Relaxed point defects in Ca5AuCu4N5 (P42/m)

Each is one defect in a periodic cell, named by the atoms that it adds and removes. Nearby atoms may have rearranged, and its site needn't be the most stable one. Unless it was free, the lattice is the bulk crystal's, which may come from another functional.

Ca in place of one N atom (Au4Ca21Cu16N19, charge -1), loosely relaxed in r2SCAN:
60
Lattice="0 8.3313 -6.741 8.3313 0 -6.741 -8.3313 0 -6.741" pbc="T T T"
Au 0.006 8.319 -16.915
N -0.965 6.572 -16.63
Ca 5.774 7.937 -15.199
Ca 0.789 5.821 -15.124
Ca -2.561 7.503 -15.11
Cu 3.537 6.604 -13.901
N -3.3 5.804 -13.476
N 1.88 7.4 -13.456
N -6.519 7.485 -13.496
N -0.023 4.179 -13.447
Cu -4.938 6.607 -13.435
Au 0.01 8.266 -13.406
Au 8.268 8.262 -13.447
Cu 1.6 3.333 -13.302
Cu -1.661 5.013 -13.29
Ca 2.498 0.828 -11.782
Ca -0.822 2.476 -11.806
Ca -4.273 4.186 -11.804
Ca 4.156 4.16 -11.816
Ca -7.447 5.88 -11.817
Ca 0.94 5.859 -11.828
Ca -2.593 7.523 -11.795
Ca 5.807 7.554 -11.762
Cu -1.654 4.921 -10.819
Cu -6.795 3.416 -10.279
N 4.11 0.038 -10.152
Cu 4.912 1.707 -10.171
Cu 1.728 3.432 -10.199
Cu 6.616 4.933 -10.24
N -5.919 5.041 -10.158
Au -0.05 8.266 -10.15
N -4.157 0.064 -10.072
Cu -3.335 1.722 -10.124
N 2.557 5.087 -10.133
Cu 3.372 6.729 -10.114
N 0.909 1.815 -10.049
N 5.808 3.279 -9.985
N -2.548 3.423 -9.962
N -0.999 6.455 -9.906
Cu -4.993 6.672 -9.934
Ca -4.595 3.93 -8.513
Ca -5.854 0.822 -8.4
Ca 2.484 0.884 -8.399
Ca -0.809 2.343 -8.396
Ca 7.522 2.599 -8.381
Ca 4.154 4.159 -8.39
Ca 0.99 5.849 -8.404
Ca -2.027 5.102 -8.287
N -0.08 4.177 -6.963
N 6.569 1.091 -6.758
N -1.832 0.841 -6.73
Cu -3.407 1.766 -6.71
N -5.116 2.489 -6.703
N 3.24 2.54 -6.72
Cu 1.575 3.366 -6.74
Cu 4.862 1.715 -6.6
Cu -1.546 5.003 -5.893
Ca 2.506 0.833 -5.069
Ca -0.919 2.443 -5.068
N 0.884 1.743 -3.32

Ca in place of one N atom (Au4Ca21Cu16N19, charge +2, atomic moments summing to 0.6 μB), loosely relaxed in r2SCAN:
60
Lattice="0 8.3313 -6.741 8.3313 0 -6.741 -8.3313 0 -6.741" pbc="T T T"
N -1.025 6.533 -16.888
Au -0.003 8.322 -16.838
N 4.062 8.274 -16.635
Ca 0.428 5.6 -15.268
Ca -2.547 7.52 -15.15
Ca 3.033 6.852 -14.953
Au 0.334 8.208 -13.768
N 4.893 5.892 -13.686
N -3.289 5.849 -13.46
N -6.541 7.429 -13.549
Au -0.007 0.018 -13.419
Cu 1.634 3.347 -13.44
N -0.045 4.134 -13.445
Cu -1.683 4.987 -13.347
Cu -4.927 6.654 -13.252
Cu 3.507 6.463 -12.493
Ca 2.467 0.872 -11.808
Ca -0.907 2.518 -11.8
Ca 4.157 3.968 -11.754
Ca -4.163 4.154 -11.761
Ca -7.573 5.827 -11.807
Ca 0.79 5.798 -11.78
Ca -2.408 7.531 -11.815
Ca 5.845 7.586 -11.771
Cu -4.969 6.688 -10.733
N 0.791 1.873 -10.171
Cu 1.654 3.476 -10.228
Cu 6.541 4.877 -10.238
Cu 3.308 6.714 -10.175
N -4.191 0.026 -10.051
Cu -3.348 1.647 -10.132
Cu 4.97 1.567 -10.108
N 5.801 3.204 -10.087
N -2.546 3.294 -10.099
Cu -6.633 3.502 -10.11
Cu -1.715 4.933 -10.122
N -0.842 6.538 -10.122
N 2.545 5.045 -10.034
N -5.853 5.192 -9.892
Ca 2.463 1.352 -8.563
Ca -5.828 0.847 -8.419
Ca -0.894 2.522 -8.403
Ca 7.453 2.484 -8.412
Ca -4.146 3.995 -8.401
Ca 4.203 4.261 -8.39
Ca 0.844 5.804 -8.406
Ca -2.351 7.514 -8.448
N 6.497 0.918 -6.775
N -1.713 0.844 -6.732
Cu -3.387 1.619 -6.713
Cu 4.86 1.717 -6.731
N -5.055 2.46 -6.723
N 3.251 2.636 -6.703
Cu 1.582 3.427 -6.667
N -0.101 4.214 -6.724
Cu -1.764 5.045 -6.729
Ca -0.846 2.475 -5.093
Ca 2.508 0.924 -5.025
Au 0.041 0.037 -3.384
N 0.929 1.862 -3.392

Ca in place of one Cu atom (Au4Ca21Cu15N20, charge +1), loosely relaxed in r2SCAN:
60
Lattice="0 8.3313 -6.741 8.3313 0 -6.741 -8.3313 0 -6.741" pbc="T T T"
N -0.932 6.518 -17.054
Au 0.025 8.286 -16.876
Ca 0.808 5.812 -15.162
Ca -2.541 7.468 -15.185
Ca 5.579 7.719 -15.178
Cu 1.627 3.359 -13.455
N -0.006 4.179 -13.461
N -3.261 5.813 -13.47
N 4.89 5.891 -13.484
N -6.476 7.451 -13.505
N 1.701 7.488 -13.485
Cu -1.633 5.003 -13.416
Cu -4.899 6.587 -13.389
Cu 3.253 6.619 -13.423
Au -0.111 8.282 -13.442
Ca 2.486 0.868 -11.817
Ca -0.84 2.518 -11.79
Ca -4.146 4.147 -11.778
Ca 4.187 4.184 -11.84
Ca -7.396 5.743 -11.79
Ca 0.845 5.802 -11.775
Ca -2.551 7.503 -11.775
Ca 5.719 7.541 -11.778
N 4.087 0.033 -10.182
Cu 4.945 1.677 -10.192
Cu 1.782 3.371 -10.177
N 2.604 5.015 -10.181
Cu -5.046 6.693 -10.165
Cu 3.361 6.688 -10.165
N -4.187 0.018 -10.071
Cu -3.353 1.662 -10.104
N 0.863 1.808 -10.107
N -2.506 3.285 -10.056
N 5.856 3.255 -10.131
Cu -6.645 3.365 -10.118
Cu -1.716 4.922 -10.139
Cu 6.649 4.897 -10.127
N -5.838 5.025 -10.083
Au -0.038 8.236 -10.026
N -0.91 6.443 -9.55
Ca -5.817 0.853 -8.433
Ca 2.468 0.866 -8.437
Ca -0.794 2.429 -8.425
Ca 7.505 2.527 -8.424
Ca 4.25 4.122 -8.433
Ca -4.27 4.189 -8.428
Ca 1.197 5.744 -8.417
Ca -1.393 5.495 -7.302
N 6.594 0.909 -6.77
N -5.087 2.536 -6.767
N -1.883 0.887 -6.75
Cu -3.462 1.722 -6.733
Cu 4.975 1.684 -6.653
N 3.378 2.484 -6.747
Cu 1.75 3.261 -6.684
N 0.133 4.05 -6.741
Au -0.016 8.207 -6.706
Ca -0.816 2.482 -5.074
Ca 2.49 0.837 -5.041
N 0.86 1.737 -3.389

Ca in place of one Au atom (Au3Ca21Cu16N20, charge +1), loosely relaxed in r2SCAN:
60
Lattice="0 8.3313 -6.741 8.3313 0 -6.741 -8.3313 0 -6.741" pbc="T T T"
N -0.852 6.527 -16.822
Ca 0.861 5.812 -15.153
Ca -2.491 7.465 -15.18
Cu 1.612 3.22 -13.482
N 0.042 4.157 -13.484
Cu -1.589 4.975 -13.482
N -3.199 5.77 -13.484
N 5.039 5.831 -13.485
Cu -4.809 6.603 -13.483
Cu 3.417 6.667 -13.476
N -6.417 7.379 -13.485
N 1.799 7.447 -13.487
Ca 2.621 0.813 -11.791
Ca -0.945 2.602 -11.783
Ca -4.159 4.168 -11.78
Ca 4.168 4.168 -11.83
Ca -7.37 5.715 -11.772
Ca 0.861 5.813 -11.813
Ca -2.491 7.463 -11.785
Ca 5.683 7.53 -11.775
Au 0.001 0.003 -10.378
Cu 1.721 3.387 -10.261
Cu 6.611 4.949 -10.258
Cu 4.979 1.664 -10.157
N 5.796 3.308 -10.153
N 2.543 5.026 -10.157
Cu 3.349 6.676 -10.15
N -4.172 0.005 -10.106
Cu -3.352 1.661 -10.071
N 0.851 1.811 -10.069
N -2.537 3.306 -10.072
N -5.786 5.028 -10.069
N -0.856 6.527 -10.134
Cu -4.982 6.679 -10.079
Cu -6.608 3.388 -9.97
Cu -1.721 4.946 -9.973
Ca 0.961 5.714 -8.453
Ca -2.65 7.529 -8.45
Ca -5.709 0.813 -8.434
Ca 2.49 0.879 -8.441
Ca -0.863 2.525 -8.412
Ca 7.385 2.606 -8.442
Ca -4.164 4.168 -8.395
Ca 4.17 4.167 -8.447
Au 0.001 0.004 -6.735
N -1.798 0.889 -6.744
N 6.424 0.968 -6.742
Cu -3.412 1.678 -6.736
Cu 4.82 1.753 -6.742
N -5.035 2.51 -6.743
N 3.199 2.566 -6.742
Cu 1.592 3.366 -6.741
N -0.041 4.183 -6.742
Cu -1.601 5.137 -6.739
Ca -0.057 8.219 -6.744
Ca -0.859 2.524 -5.07
Ca 2.49 0.876 -5.043
N -4.172 0.007 -3.38
N 0.854 1.81 -3.409
Au -0.001 0.004 -3.109

Cu in place of one N atom (Au4Ca20Cu17N19, charge +2), loosely relaxed in r2SCAN:
60
Lattice="0 8.3313 -6.741 8.3313 0 -6.741 -8.3313 0 -6.741" pbc="T T T"
N -0.932 6.532 -16.928
N -4.157 8.327 -16.833
Au 0.082 8.308 -16.785
Ca 0.559 5.518 -15.319
Ca -2.516 7.49 -15.181
Cu 2.264 7.273 -14.411
Au 0.165 8.234 -13.63
N -0.013 4.097 -13.452
N -3.257 5.84 -13.474
Cu -4.898 6.65 -13.488
N -6.529 7.42 -13.529
Cu 1.66 3.301 -13.439
Cu -1.644 4.978 -13.438
N 5.038 5.731 -13.415
Cu 3.551 6.526 -12.767
Ca 2.488 0.814 -11.853
Ca -0.918 2.488 -11.805
Ca 4.205 3.992 -11.772
Ca -4.162 4.237 -11.764
Ca -7.48 5.838 -11.844
Ca 0.713 5.784 -11.792
Ca -2.527 7.501 -11.772
Ca 5.912 7.548 -11.76
Cu 3.302 6.724 -10.358
Cu 1.681 3.47 -10.279
N 0.797 1.889 -10.173
Cu 6.611 4.889 -10.16
N 4.115 0.007 -10.139
Cu 4.99 1.624 -10.07
Cu -3.363 1.655 -10.131
N 5.836 3.239 -10.089
N -2.572 3.296 -10.076
Cu -6.633 3.425 -10.088
Cu -1.72 4.91 -10.076
N -5.835 5.079 -10.111
N 2.519 5.081 -10.148
N -0.956 6.547 -10.087
Au 0.009 8.319 -10.115
Cu -5.168 6.777 -9.884
Ca 2.561 1.326 -8.625
Ca -5.812 0.833 -8.458
Ca 7.46 2.444 -8.413
Ca -0.87 2.539 -8.422
Ca -4.216 4.182 -8.378
Ca 4.203 4.264 -8.42
Ca 0.851 5.813 -8.436
Ca -2.613 7.447 -8.39
N 6.49 0.854 -6.772
Cu -3.37 1.599 -6.791
N -5.01 2.453 -6.766
N 0.003 4.173 -6.766
Au -0.007 8.329 -6.779
N -1.677 0.859 -6.686
Cu 4.908 1.737 -6.744
N 3.307 2.63 -6.731
Cu 1.659 3.409 -6.695
Cu -1.621 5.006 -6.712
Ca -0.813 2.496 -5.075
Ca 2.536 0.972 -5.049
N 0.923 1.8 -3.43

Cu in place of one N atom (Au4Ca20Cu17N19, charge +1, atomic moments summing to 0.7 μB), loosely relaxed in r2SCAN:
60
Lattice="0 8.3313 -6.741 8.3313 0 -6.741 -8.3313 0 -6.741" pbc="T T T"
N -0.927 6.521 -16.916
Au 0.052 8.319 -16.826
Ca 0.58 5.559 -15.309
Ca -2.532 7.492 -15.184
Cu 2.216 7.291 -14.268
Au 0.102 8.286 -13.691
N -0.031 4.119 -13.453
N -3.268 5.841 -13.47
Cu -4.904 6.645 -13.496
N -6.526 7.423 -13.53
Cu 1.633 3.325 -13.436
Cu -1.659 4.979 -13.431
N 5.135 5.719 -13.406
Cu 3.604 6.471 -12.789
Ca 2.481 0.822 -11.856
Ca -0.915 2.5 -11.807
Ca 4.21 3.99 -11.762
Ca -4.176 4.23 -11.76
Ca -7.468 5.829 -11.846
Ca 0.771 5.815 -11.817
Ca -2.54 7.512 -11.777
Ca 5.918 7.543 -11.758
Cu 1.683 3.469 -10.281
Cu 3.342 6.705 -10.332
N 0.791 1.891 -10.173
Cu 6.616 4.882 -10.172
N -4.158 0.008 -10.088
N 4.103 0.008 -10.145
Cu 4.988 1.618 -10.065
Cu -3.357 1.661 -10.14
N 5.843 3.23 -10.08
N -2.581 3.31 -10.083
Cu -6.642 3.427 -10.079
Cu -1.723 4.919 -10.107
N -5.839 5.08 -10.125
N 2.533 5.069 -10.108
N -0.945 6.545 -10.1
Au 0.004 8.321 -10.114
Cu -5.191 6.788 -9.856
Ca 2.537 1.287 -8.62
Ca -5.809 0.845 -8.467
Ca -0.887 2.545 -8.431
Ca 7.469 2.456 -8.417
Ca -4.217 4.212 -8.367
Ca 4.206 4.247 -8.417
Ca 0.859 5.802 -8.44
Ca -2.619 7.436 -8.383
N 6.5 0.85 -6.783
Cu -3.418 1.641 -6.786
N -5.047 2.496 -6.769
N 0.047 4.136 -6.771
N -1.765 0.878 -6.703
Cu 4.924 1.734 -6.744
N 3.326 2.603 -6.729
Cu 1.689 3.382 -6.69
Cu -1.562 4.97 -6.684
Ca 2.536 0.908 -5.071
Ca -0.812 2.48 -5.087
N 0.932 1.793 -3.45
Au 0.001 0.001 -0.044

Cu in place of one Ca atom (Au4Ca19Cu17N20, charge -1), loosely relaxed in r2SCAN:
60
Lattice="0 8.3313 -6.741 8.3313 0 -6.741 -8.3313 0 -6.741" pbc="T T T"
N -0.818 6.524 -16.854
N -4.158 8.312 -16.829
Ca 0.863 5.806 -15.174
Ca -2.488 7.476 -15.192
N -6.609 7.232 -13.769
N 1.823 7.458 -13.569
N 0.011 4.156 -13.46
N -3.277 5.821 -13.507
N 5.038 5.805 -13.528
Au -8.306 8.289 -13.466
Cu 1.646 3.302 -13.363
Cu -1.633 5 -13.423
Cu 3.414 6.633 -13.422
Cu -4.929 6.652 -13.422
Cu 3.258 1.138 -11.753
Ca -0.849 2.496 -11.763
Ca 4.191 4.137 -11.777
Ca -4.186 4.179 -11.82
Ca 0.854 5.825 -11.829
Ca -7.456 5.86 -11.846
Ca -2.567 7.516 -11.82
Ca 5.826 7.48 -11.793
Cu 1.748 3.346 -10.277
Au 0.014 0.063 -10.171
N 4.065 0.099 -10.245
Cu -6.619 3.421 -10.191
Cu -1.753 4.927 -10.203
N 2.532 5.021 -10.165
Cu -5.025 6.742 -10.212
Cu 3.352 6.665 -10.174
Cu -3.372 1.642 -10.117
Cu 5.022 1.673 -10.079
N -2.61 3.312 -10.116
N 5.85 3.303 -10.056
Cu 6.659 4.935 -10.15
N -5.811 5.076 -10.109
N -0.943 6.543 -10.089
N 0.671 1.949 -9.869
Ca 2.461 0.915 -8.539
Ca 0.797 5.68 -8.496
Ca -2.555 7.5 -8.451
Ca 7.497 2.513 -8.379
Ca -0.977 2.561 -8.359
Ca -4.22 4.153 -8.415
Ca 4.158 4.195 -8.424
Ca -5.811 0.788 -8.318
N 3.271 2.534 -6.773
Au 0.025 0.032 -6.726
N -1.818 0.848 -6.733
N 6.518 0.872 -6.749
Cu -3.392 1.729 -6.739
Cu 4.912 1.716 -6.73
Cu 1.621 3.329 -6.68
N -0.032 4.139 -6.702
Cu -1.665 4.982 -6.679
N -5.085 2.406 -6.576
Ca 2.539 0.852 -5.048
Ca -0.836 2.515 -5.023
Au -0.001 0.004 -3.431
N 0.934 1.796 -3.248

Au in place of one N atom (Au5Ca20Cu16N19, charge +2), loosely relaxed in r2SCAN:
60
Lattice="0 8.3313 -6.741 8.3313 0 -6.741 -8.3313 0 -6.741" pbc="T T T"
N -0.952 6.58 -16.933
Ca 0.633 5.672 -15.331
Ca -2.469 7.482 -15.2
Au 2.69 7.109 -13.938
Cu -4.931 6.634 -13.672
Au 0.266 8.261 -13.679
Cu 1.699 3.326 -13.462
N 0.021 4.153 -13.482
Cu -1.646 4.985 -13.525
N -3.272 5.838 -13.506
N -6.58 7.393 -13.491
N 4.836 5.914 -13.394
Cu 3.534 5.816 -12.02
Ca 2.469 0.758 -11.887
Ca -7.524 5.836 -11.859
Ca -0.949 2.547 -11.824
Ca 4.39 3.546 -11.802
Ca -4.196 4.261 -11.802
Ca 0.654 5.83 -11.828
Ca -2.541 7.514 -11.81
Ca 5.776 7.58 -11.768
Cu 1.736 3.504 -10.351
N 2.598 5.146 -10.435
N 4.113 0.042 -10.171
Au 0.013 0.051 -10.173
N 0.801 1.951 -10.197
Cu 6.622 4.91 -10.224
N -4.164 0.07 -10.071
N -2.595 3.352 -10.107
Cu -6.659 3.461 -10.085
N -5.859 5.108 -10.144
N -0.947 6.568 -10.123
Cu 5.069 1.587 -9.951
N 5.947 3.205 -10.048
Cu -1.777 4.968 -10.042
Cu -3.364 1.711 -9.944
Cu -5.114 6.776 -9.927
Cu 3.308 6.79 -9.896
Ca 2.491 1.223 -8.642
Ca -5.871 0.858 -8.462
Ca -0.872 2.578 -8.454
Ca 4.219 4.242 -8.481
Ca 0.797 5.816 -8.462
Ca 7.536 2.492 -8.405
Ca -4.26 4.218 -8.382
Ca -2.613 7.464 -8.398
Cu -3.315 1.553 -6.983
Cu 4.858 1.764 -6.877
N -4.996 2.371 -6.813
N 3.243 2.659 -6.781
Cu 1.583 3.435 -6.783
N -0.108 4.235 -6.79
Au -0.064 8.323 -6.833
N -1.612 0.819 -6.725
N 6.455 0.912 -6.719
Cu -1.783 5.042 -6.685
Ca -0.749 2.476 -5.096
Ca 2.594 0.98 -5.027
N 0.966 1.803 -3.492
Au -0.024 0.031 -3.362

Au in place of one N atom (Au5Ca20Cu16N19, charge -2), loosely relaxed in r2SCAN:
60
Lattice="0 8.3313 -6.741 8.3313 0 -6.741 -8.3313 0 -6.741" pbc="T T T"
N -0.959 6.542 -16.778
Au 0.067 8.315 -16.832
Ca 0.605 5.513 -15.35
Ca -2.523 7.55 -15.166
Au 2.212 7.314 -14.234
N -0.101 4.092 -13.485
N -3.278 5.87 -13.484
Cu -4.91 6.668 -13.533
N -6.539 7.42 -13.494
Cu 1.569 3.354 -13.4
Cu -1.676 5.005 -13.392
N 5.241 5.691 -13.395
Au -0.05 8.272 -13.347
Cu 3.688 6.395 -12.689
Ca 2.483 0.833 -11.888
Ca -7.453 5.83 -11.855
Ca -0.91 2.475 -11.804
Ca 4.188 3.986 -11.754
Ca -4.152 4.23 -11.776
Ca 0.803 5.801 -11.791
Ca -2.556 7.507 -11.783
Ca 5.931 7.524 -11.731
N 0.867 1.858 -10.27
Cu -6.621 3.388 -10.283
Cu 6.646 4.896 -10.292
Cu 3.358 6.686 -10.272
Cu 5.067 1.63 -10.214
Cu -3.369 1.679 -10.166
Cu 1.657 3.489 -10.241
Cu -1.719 4.92 -10.232
N -5.838 5.042 -10.246
Au -0.023 8.305 -10.203
N -4.176 0.03 -10.085
N -2.565 3.316 -10.054
N 5.86 3.266 -10.069
N 2.53 5.055 -9.963
Cu -5.157 6.779 -9.979
N -0.982 6.533 -9.913
Ca 2.646 1.301 -8.723
Ca -5.822 0.872 -8.463
Ca 7.451 2.431 -8.428
Ca -0.867 2.506 -8.433
Ca -4.245 4.292 -8.353
Ca 4.249 4.261 -8.412
Ca 0.824 5.798 -8.406
Ca -2.702 7.432 -8.367
N 6.489 0.813 -6.801
N -1.896 0.984 -6.839
Cu -3.513 1.717 -6.757
N -5.126 2.582 -6.801
N 3.378 2.601 -6.767
N 0.097 4.076 -6.806
Cu 4.942 1.718 -6.675
Cu 1.735 3.341 -6.647
Cu -1.498 4.917 -6.591
Ca 2.535 0.842 -5.076
Ca -0.814 2.467 -5.106
N -4.199 0.062 -3.516
N 0.905 1.788 -3.294
Au -0.005 0.003 -0.049

Au in place of one N atom (Au5Ca20Cu16N19, charge -4), loosely relaxed in r2SCAN:
60
Lattice="0 8.3313 -6.741 8.3313 0 -6.741 -8.3313 0 -6.741" pbc="T T T"
N -0.904 6.507 -16.882
Au 0.081 8.314 -16.72
Ca 0.58 5.406 -15.373
Ca -2.481 7.549 -15.145
Au 2.143 7.261 -14.252
N -0.134 4.045 -13.494
N -3.281 5.874 -13.479
Cu -4.902 6.686 -13.543
N -6.543 7.401 -13.463
Cu 1.553 3.31 -13.396
Cu -1.697 4.983 -13.401
N 5.207 5.635 -13.414
Cu 3.707 6.478 -12.752
Ca 2.478 0.825 -11.869
Ca -7.473 5.832 -11.866
Ca 0.804 5.791 -11.891
Ca -0.895 2.453 -11.806
Ca 4.162 4.02 -11.78
Ca -4.141 4.244 -11.795
Ca -2.539 7.521 -11.788
Ca 5.935 7.528 -11.736
N 0.884 1.854 -10.287
Cu -6.599 3.359 -10.317
N -5.845 5.026 -10.291
Cu 3.352 6.707 -10.302
Cu 5.034 1.629 -10.197
Cu -3.365 1.686 -10.161
Cu 1.652 3.496 -10.209
Cu -1.696 4.917 -10.239
Cu 6.578 4.91 -10.234
Au 0.019 8.292 -10.227
N 5.845 3.253 -10.071
N -4.145 0.032 -10.008
N -2.555 3.322 -10.047
N 2.509 5.082 -9.985
Cu -5.174 6.764 -9.965
N -1 6.551 -9.925
Ca 2.648 1.297 -8.64
Ca -5.818 0.875 -8.441
Ca 7.439 2.401 -8.412
Ca -0.855 2.517 -8.406
Ca 4.221 4.281 -8.412
Ca 0.82 5.819 -8.409
Ca -4.279 4.29 -8.346
Ca -2.704 7.427 -8.346
N 6.496 0.796 -6.777
N -1.891 1.012 -6.819
N -5.135 2.562 -6.794
N 3.42 2.662 -6.775
N 0.107 4.108 -6.812
Cu -3.519 1.71 -6.723
Cu 4.982 1.75 -6.679
Au -0.026 -0.001 -6.611
Cu 1.739 3.361 -6.64
Cu -1.509 4.918 -6.618
Ca 2.579 0.871 -5.129
Ca -0.813 2.48 -5.112
N -4.195 0.038 -3.482
N 0.899 1.79 -3.263
Au 0.022 0.026 -0.056

Au in place of one N atom (Au5Ca20Cu16N19, charge +1, atomic moments summing to 0.7 μB), relaxed in r2SCAN:
60
Lattice="0 8.3313 -6.741 8.3313 0 -6.741 -8.3313 0 -6.741" pbc="T T T"
N -0.944 6.585 -16.908
Ca 0.632 5.666 -15.316
Ca -2.489 7.511 -15.187
Au 2.627 7.194 -14.028
Cu -4.936 6.634 -13.677
Au 0.152 8.292 -13.621
N -0.033 4.153 -13.471
Cu -1.676 4.991 -13.517
N -3.283 5.858 -13.497
N -6.568 7.403 -13.498
Cu 1.635 3.341 -13.44
N 5.021 5.684 -13.284
Cu 3.499 5.895 -12.141
Ca 2.458 0.784 -11.889
Ca -7.494 5.839 -11.861
Ca -0.961 2.528 -11.817
Ca 4.414 3.629 -11.811
Ca -4.192 4.254 -11.793
Ca 0.633 5.859 -11.846
Ca -2.56 7.543 -11.805
Ca 5.799 7.515 -11.759
N 2.597 5.152 -10.506
Cu 1.735 3.518 -10.375
Au 0.027 0.052 -10.154
N 4.101 0.055 -10.198
N 0.798 1.96 -10.211
Cu 6.676 4.895 -10.187
N -5.86 5.105 -10.171
N -4.16 0.065 -10.082
N -2.593 3.35 -10.114
Cu -6.67 3.464 -10.093
Cu -1.791 4.97 -10.066
N -0.966 6.571 -10.093
Cu 5.074 1.587 -9.953
Cu -3.374 1.714 -9.97
N 5.944 3.211 -10.026
Cu 3.313 6.782 -9.969
Cu -5.121 6.781 -9.928
Ca 2.495 1.249 -8.65
Ca -5.87 0.866 -8.468
Ca 4.237 4.245 -8.479
Ca 0.818 5.806 -8.475
Ca 7.531 2.474 -8.399
Ca -0.882 2.584 -8.445
Ca -4.267 4.25 -8.339
Ca -2.672 7.406 -8.341
Cu -3.416 1.601 -6.964
Cu 4.899 1.727 -6.876
N -5.075 2.427 -6.799
N 3.323 2.641 -6.774
Cu 1.681 3.418 -6.78
N 0.025 4.181 -6.81
Au -0.054 8.301 -6.847
N -1.737 0.904 -6.741
N 6.468 0.851 -6.691
Cu -1.631 4.956 -6.62
Ca 2.59 0.954 -5.051
Ca -0.746 2.475 -5.105
N 0.971 1.794 -3.479
Au -0.044 0.033 -3.358

Au in place of one N atom (Au5Ca20Cu16N19, charge -1, atomic moments summing to 0.6 μB), loosely relaxed in r2SCAN:
60
Lattice="0 8.3313 -6.741 8.3313 0 -6.741 -8.3313 0 -6.741" pbc="T T T"
Au 0.061 8.31 -16.863
N -0.97 6.542 -16.796
Ca 0.576 5.461 -15.385
Ca -2.532 7.529 -15.158
Au 2.221 7.198 -14.224
N -6.53 7.431 -13.569
N -0.084 4.113 -13.464
N -3.276 5.863 -13.484
Cu -4.913 6.654 -13.477
Cu 1.584 3.356 -13.391
Cu -1.682 4.99 -13.39
N 5.253 5.706 -13.394
Cu 3.715 6.392 -12.643
Ca 2.475 0.838 -11.87
Ca -7.458 5.834 -11.878
Ca -0.92 2.491 -11.8
Ca 4.214 3.972 -11.754
Ca -4.155 4.223 -11.777
Ca 0.807 5.834 -11.826
Ca -2.557 7.526 -11.786
Ca 5.939 7.542 -11.736
Cu -6.627 3.392 -10.266
Cu 1.679 3.473 -10.297
Cu 6.625 4.89 -10.277
N -5.852 5.049 -10.262
Cu 3.366 6.691 -10.268
N 0.799 1.889 -10.188
Cu -1.72 4.924 -10.211
Au -0.01 8.314 -10.208
N -4.171 0.03 -10.066
Cu 5.014 1.624 -10.138
Cu -3.359 1.677 -10.148
N 5.862 3.242 -10.065
N -2.584 3.328 -10.054
N 2.534 5.055 -10.026
N -0.947 6.537 -10.016
Cu -5.179 6.775 -9.979
Ca 2.555 1.277 -8.643
Ca -5.809 0.873 -8.459
Ca 7.456 2.431 -8.418
Ca -0.901 2.534 -8.426
Ca -4.267 4.303 -8.351
Ca 4.233 4.252 -8.413
Ca 0.848 5.791 -8.437
Ca -2.671 7.412 -8.368
Au 0.046 0.108 -6.79
N 6.496 0.81 -6.825
N -1.899 0.913 -6.76
Cu -3.5 1.703 -6.752
N -5.106 2.577 -6.786
N 3.378 2.592 -6.753
N 0.102 4.084 -6.8
Cu 4.952 1.72 -6.683
Cu 1.732 3.34 -6.651
Cu -1.486 4.934 -6.604
Ca 2.547 0.865 -5.066
Ca -0.812 2.478 -5.091
N -4.228 0.041 -3.469
N 0.908 1.786 -3.306
Au 0.004 0.007 -0.028

Au in place of one N atom (Au5Ca20Cu16N19, charge -3, atomic moments summing to 0.4 μB), loosely relaxed in r2SCAN:
60
Lattice="0 8.3313 -6.741 8.3313 0 -6.741 -8.3313 0 -6.741" pbc="T T T"
N -0.974 6.535 -16.783
Au 0.072 8.303 -16.823
Ca 0.576 5.45 -15.375
Ca -2.507 7.55 -15.145
Au 2.166 7.266 -14.263
N -0.119 4.069 -13.487
N -3.277 5.874 -13.482
Cu -4.908 6.673 -13.519
N -6.541 7.411 -13.497
Cu 1.563 3.341 -13.385
Cu -1.689 4.991 -13.377
N 5.226 5.653 -13.408
Au -0.019 8.322 -13.36
Cu 3.704 6.438 -12.71
Ca 2.48 0.836 -11.875
Ca -7.462 5.83 -11.863
Ca -0.899 2.47 -11.797
Ca 4.18 4.005 -11.767
Ca -4.148 4.234 -11.782
Ca 0.809 5.797 -11.834
Ca -2.543 7.521 -11.789
Ca 5.922 7.53 -11.734
Cu -6.613 3.373 -10.301
Cu 6.629 4.892 -10.32
N -5.848 5.033 -10.28
Cu 3.354 6.695 -10.287
Cu 5.054 1.63 -10.213
Cu -3.363 1.683 -10.163
N 0.862 1.858 -10.24
Cu 1.663 3.485 -10.239
Cu -1.711 4.92 -10.238
Au -0.003 8.301 -10.214
N 5.856 3.261 -10.067
N -4.163 0.034 -10.034
N -2.562 3.322 -10.047
N 2.527 5.06 -9.97
Cu -5.172 6.773 -9.978
N -0.99 6.543 -9.935
Ca 2.642 1.297 -8.677
Ca -5.817 0.872 -8.444
Ca 7.446 2.415 -8.425
Ca -0.864 2.515 -8.423
Ca -4.267 4.291 -8.352
Ca 4.247 4.274 -8.419
Ca 0.822 5.801 -8.42
Ca -2.708 7.423 -8.353
N 6.49 0.805 -6.806
N -1.893 0.995 -6.823
N -5.13 2.574 -6.793
N 3.405 2.643 -6.778
N 0.107 4.09 -6.814
Cu -3.511 1.72 -6.739
Cu 4.961 1.733 -6.672
Cu 1.742 3.353 -6.638
Cu -1.5 4.913 -6.596
Ca 2.57 0.86 -5.091
Ca -0.807 2.477 -5.104
N -4.199 0.053 -3.5
N 0.908 1.785 -3.273
Au 0.002 0.009 -0.036
